Relaxed surfaces of CoNiSn3 (Pnnm)

Miller indices refer to the conventional cell with roughly a = 12.5 Å, b = 7.2 Å, c = 4.1 Å. A slab's termination, or an adsorbate's site, needn't be the most stable one. Unless it was free, the lattice is the bulk crystal's, which may come from another functional.

A (100) slab (4 Co, 4 Ni and 12 Sn atoms), relaxed in RPBE:
20
Lattice="4.2004 0 0 0 7.2973 0 0 0 25.2478" pbc="T T F"
Sn 0 2.381 7.22
Sn 2.1 6.13 7.246
Co 2.1 1.231 8.163
Ni 0 4.851 8.179
Sn 0 0.011 9.432
Sn 2.1 3.639 9.423
Ni 2.1 1.207 10.702
Co 0 4.881 10.699
Sn 0 2.46 11.699
Sn 2.1 6.06 11.698
Sn 2.1 1.237 13.55
Sn 0 4.837 13.549
Co 0 2.416 14.549
Ni 2.1 6.09 14.546
Sn 2.1 3.658 15.825
Sn 0 7.287 15.816
Ni 0 2.446 17.069
Co 2.1 6.067 17.085
Sn 2.1 1.167 18.001
Sn 0 4.916 18.028

A (100) slab with H added as an adsorbate (8 Co, 1 H, 8 Ni and 24 Sn atoms), relaxed in RPBE with the first 28 atoms held:
41
Lattice="-8.4008 0 0 -4.2004 -7.2973 0 0 0 25.2478" pbc="T T F"
Sn -8.401 -4.916 5.97
Sn -4.2 -4.916 5.97
Sn -6.301 -1.167 5.996
Sn -2.1 -1.167 5.996
Co -10.501 -6.067 6.913
Co -6.301 -6.067 6.913
Ni -8.401 -2.446 6.929
Ni -4.2 -2.446 6.929
Sn -8.401 -7.287 8.182
Sn -4.2 -7.287 8.182
Sn -10.501 -3.658 8.173
Sn -6.301 -3.658 8.173
Co -8.401 -2.416 9.449
Co -4.2 -2.416 9.449
Ni -10.501 -6.09 9.452
Ni -6.301 -6.09 9.452
Sn -8.401 -4.837 10.449
Sn -4.2 -4.837 10.449
Sn -6.301 -1.237 10.448
Sn -2.1 -1.237 10.448
Sn -10.501 -6.06 12.3
Sn -6.301 -6.06 12.3
Sn -8.401 -2.46 12.299
Sn -4.2 -2.46 12.299
Co -8.401 -4.881 13.299
Co -4.2 -4.881 13.299
Ni -6.301 -1.207 13.296
Ni -2.1 -1.207 13.296
Sn -6.301 -3.635 14.512
Sn -2.1 -3.625 14.571
Sn -8.41 -0.023 14.572
Sn -4.191 -0.023 14.572
Ni -8.417 -4.866 15.807
Ni -4.184 -4.866 15.807
Co -6.301 -1.229 15.829
Co -2.1 -1.226 15.921
Sn -6.301 -6.049 16.705
Sn -8.353 -2.433 16.741
Sn -4.248 -2.433 16.741
Sn -10.501 -6.141 16.758
H -2.1 -1.09 17.45

A (100) slab with H added as an adsorbate (8 Co, 1 H, 8 Ni and 24 Sn atoms), relaxed in RPBE with the first 28 atoms held:
41
Lattice="-8.4008 0 0 -4.2004 -7.2973 0 0 0 25.2478" pbc="T T F"
Sn -8.401 -4.916 5.97
Sn -4.2 -4.916 5.97
Sn -6.301 -1.167 5.996
Sn -2.1 -1.167 5.996
Co -10.501 -6.067 6.913
Co -6.301 -6.067 6.913
Ni -8.401 -2.446 6.929
Ni -4.2 -2.446 6.929
Sn -8.401 -7.287 8.182
Sn -4.2 -7.287 8.182
Sn -10.501 -3.658 8.173
Sn -6.301 -3.658 8.173
Co -8.401 -2.416 9.449
Co -4.2 -2.416 9.449
Ni -10.501 -6.09 9.452
Ni -6.301 -6.09 9.452
Sn -8.401 -4.837 10.449
Sn -4.2 -4.837 10.449
Sn -6.301 -1.237 10.448
Sn -2.1 -1.237 10.448
Sn -10.501 -6.06 12.3
Sn -6.301 -6.06 12.3
Sn -8.401 -2.46 12.299
Sn -4.2 -2.46 12.299
Co -8.401 -4.881 13.299
Co -4.2 -4.881 13.299
Ni -6.301 -1.207 13.296
Ni -2.1 -1.207 13.296
Sn -4.2 -0.012 14.502
Sn -4.202 -7.287 14.567
Sn -6.285 -3.646 14.575
Sn -2.119 -3.644 14.571
Ni -8.41 -4.819 15.816
Co -6.319 -1.226 15.826
Co -2.092 -1.229 15.825
Ni -4.205 -4.861 15.889
Sn -10.414 -6.158 16.733
Sn -6.391 -6.155 16.722
Sn -8.405 -2.362 16.775
Sn -4.206 -2.29 16.754
H -4.043 -5.042 17.401
